Relaxed crystal structures

Sr2HoNbO6 (I4/m), relaxed in r2SCAN:
{"group": "I4/m", "cell": {"a": 5.782, "c": 8.396}, "sites": [["Sr", "4d", 0, 0.5, 0.25], ["Ho", "2a", 0, 0, 0], ["Nb", "2b", 0, 0, 0.5], ["O", "4e", 0, 0, 0.2625], ["O", "8h", 0.2024, 0.3265, 0]]}

Sr2LuTaO6 (C2/m), relaxed in r2SCAN:
{"group": "I2/m", "cell": {"a": 5.839, "b": 5.81, "c": 8.168, "beta": 89.51}, "sites": [["Sr", "4i", 0.4892, 0, 0.2487], ["Lu", "2a", 0, 0, 0], ["Ta", "2c", 0, 0, 0.5], ["O", "4i", 0.917, 0, 0.2638], ["O", "8j", 0.2641, 0.2603, 0.0457]]}
